Relaxed structures from a DFT study of WCl5 adsorbed on bare NiAl(110)

They can include metastable forms and reference structures, such as a clean host or a free molecule. Learned potentials proposed many of the starting structures, and made any amorphous part.

A slab (Al32Cl5Ni32W, net moment 2.2 μB), relaxed in r2SCAN+rVV10 with the first 32 atoms held:
70
Lattice="11.4299 0 0 -5.7149 8.0822 0 0 0 27" pbc="T T F"
Al 1.429 0 5
Al 4.286 0 5
Al 7.144 0 5
Al 10.001 0 5
Ni 0 2.021 5
Ni 2.857 2.021 5
Ni 5.715 2.021 5
Ni 8.572 2.021 5
Al -1.429 4.041 5
Al 1.429 4.041 5
Al 4.286 4.041 5
Al 7.144 4.041 5
Ni -2.857 6.062 5
Ni 0 6.062 5
Ni 2.857 6.062 5
Ni 5.715 6.062 5
Ni 0 0 7.021
Ni 2.857 0 7.021
Ni 5.715 0 7.021
Ni 8.572 0 7.021
Al -1.429 2.021 7.021
Al 1.429 2.021 7.021
Al 4.286 2.021 7.021
Al 7.144 2.021 7.021
Ni -2.857 4.041 7.021
Ni 0 4.041 7.021
Ni 2.857 4.041 7.021
Ni 5.715 4.041 7.021
Al -4.286 6.062 7.021
Al -1.429 6.062 7.021
Al 1.429 6.062 7.021
Al 4.286 6.062 7.021
Al 7.146 0.002 9.015
Al 9.999 0.003 9.018
Ni 8.572 2.016 8.984
Al -1.442 4.042 9.011
Al 1.419 4.043 9.024
Al 4.297 4.039 9.026
Al 7.155 4.04 9.011
Ni -2.858 6.064 8.983
Al -4.284 8.079 9.016
Al -1.431 8.08 9.017
Ni 0.025 2.022 9.053
Ni 2.853 2.03 9.067
Ni 5.693 2.022 9.061
Ni 0.023 6.059 9.061
Ni 2.862 6.052 9.068
Ni 5.692 6.06 9.054
Ni 0.001 0.001 10.896
Ni 2.857 0.015 10.894
Ni 5.717 0 10.897
Ni -2.858 4.041 10.925
Ni -0.065 4.038 10.885
Ni 2.857 4.041 10.942
Ni 5.78 4.044 10.887
Ni 2.855 8.068 10.897
Al 7.185 2.009 11.113
Al 9.964 2.009 11.113
Al -4.247 6.074 11.114
Al -1.469 6.075 11.112
Al 1.425 2.02 11.291
Al 4.289 2.017 11.283
Al 1.425 6.065 11.284
Al 4.289 6.064 11.291
W 2.846 4.038 13.373
Cl 1.173 2.245 13.591
Cl 4.549 2.274 13.582
Cl 1.146 5.802 13.585
Cl 4.524 5.832 13.587
Cl 2.857 4.041 15.72

A slab (Al32Cl5Ni32W, net moment 1.7 μB), relaxed in rev-vdW-DF2 with the first 32 atoms held:
70
Lattice="11.5225 0 0 -5.7612 8.1476 0 0 0 27.2187" pbc="T T F"
Al 1.441 0 5.04
Al 4.321 0 5.04
Al 7.202 0 5.04
Al 10.082 0 5.04
Ni 0 2.037 5.04
Ni 2.88 2.037 5.04
Ni 5.761 2.037 5.04
Ni 8.641 2.037 5.04
Al -1.441 4.074 5.04
Al 1.441 4.074 5.04
Al 4.321 4.074 5.04
Al 7.202 4.074 5.04
Ni -2.88 6.111 5.04
Ni 0 6.111 5.04
Ni 2.88 6.111 5.04
Ni 5.761 6.111 5.04
Ni 0 0 7.078
Ni 2.88 0 7.078
Ni 5.761 0 7.078
Ni 8.641 0 7.078
Al -1.441 2.037 7.078
Al 1.441 2.037 7.078
Al 4.321 2.037 7.078
Al 7.202 2.037 7.078
Ni -2.88 4.074 7.078
Ni 0 4.074 7.078
Ni 2.88 4.074 7.078
Ni 5.761 4.074 7.078
Al -4.321 6.111 7.078
Al -1.441 6.111 7.078
Al 1.441 6.111 7.078
Al 4.321 6.111 7.078
Al 4.335 -0.001 9.086
Al 7.188 0.001 9.086
Al 10.076 0.002 9.101
Ni 0.004 2.026 9.138
Ni 2.857 2.036 9.122
Ni 5.762 2.042 9.057
Ni 8.664 2.035 9.133
Al -1.437 4.076 9.09
Al 1.437 4.077 9.091
Al 4.324 4.072 9.091
Al 7.199 4.073 9.09
Ni -2.903 6.113 9.133
Ni 0 6.106 9.057
Ni 2.904 6.112 9.122
Ni 5.757 6.123 9.138
Al -4.315 8.146 9.101
Ni 2.937 0.003 10.971
Ni 5.761 0 11.02
Ni -2.88 4.074 10.988
Ni -0.001 4.065 10.989
Ni 2.881 4.074 10.988
Ni 5.762 4.083 10.988
Ni 2.825 8.145 10.972
Ni -0.001 0 11.065
Al 4.354 2.046 11.218
Al 7.167 2.047 11.217
Al -1.405 6.101 11.217
Al 1.407 6.102 11.218
Al -1.444 2.049 11.376
Al 1.444 2.046 11.38
Al 4.317 6.102 11.381
Al 7.205 6.099 11.374
W 11.514 0 13.472
Cl 1.663 1.795 13.702
Cl 9.814 1.763 13.699
Cl -4.064 6.388 13.696
Cl 4.087 6.35 13.704
Cl 11.517 0 15.827

A slab (Al32Cl5Ni32W, net moment 2 μB), relaxed in vdW-DF2 with the first 32 atoms held:
70
Lattice="11.7522 0 0 -5.8761 8.3101 0 0 0 27.7614" pbc="T T F"
Al 1.469 0 5.141
Al 4.407 0 5.141
Al 7.346 0 5.141
Al 10.283 0 5.141
Ni 0 2.078 5.141
Ni 2.938 2.078 5.141
Ni 5.876 2.078 5.141
Ni 8.814 2.078 5.141
Al -1.469 4.155 5.141
Al 1.469 4.155 5.141
Al 4.407 4.155 5.141
Al 7.346 4.155 5.141
Ni -2.938 6.233 5.141
Ni 0 6.233 5.141
Ni 2.938 6.233 5.141
Ni 5.876 6.233 5.141
Ni 0 0 7.219
Ni 2.938 0 7.219
Ni 5.876 0 7.219
Ni 8.814 0 7.219
Al -1.469 2.078 7.219
Al 1.469 2.078 7.219
Al 4.407 2.078 7.219
Al 7.346 2.078 7.219
Ni -2.938 4.155 7.219
Ni 0 4.155 7.219
Ni 2.938 4.155 7.219
Ni 5.876 4.155 7.219
Al -4.407 6.233 7.219
Al -1.469 6.233 7.219
Al 1.469 6.233 7.219
Al 4.407 6.233 7.219
Ni 5.876 2.087 9.224
Ni 0.001 6.227 9.224
Al 1.465 0 9.307
Al 4.426 0.001 9.264
Al 7.327 0.003 9.265
Al 10.287 0.004 9.306
Ni 0.004 2.066 9.31
Ni 2.912 2.076 9.29
Ni 8.84 2.075 9.301
Al -1.466 4.159 9.277
Al 1.467 4.16 9.279
Al 4.409 4.154 9.278
Al 7.342 4.155 9.277
Ni -2.964 6.239 9.302
Ni 2.964 6.238 9.29
Ni 5.872 6.248 9.311
Ni 3.014 0.006 11.188
Ni 5.877 0.003 11.249
Ni -0.001 4.136 11.221
Ni -2.938 4.158 11.217
Ni 2.939 4.158 11.219
Ni 5.877 4.179 11.222
Ni 2.863 8.309 11.188
Ni -0.001 0.003 11.345
Al 4.447 2.094 11.443
Al 7.304 2.094 11.442
Al -1.427 6.222 11.442
Al 1.429 6.222 11.443
Al 1.485 2.091 11.657
Al 10.268 2.093 11.653
Al -4.392 6.223 11.651
Al 4.391 6.225 11.659
W 11.748 0.003 13.868
Cl 10.009 1.83 14.027
Cl 1.719 1.851 14.026
Cl -4.137 6.487 14.023
Cl 4.154 6.466 14.03
Cl 0.004 0.005 16.261
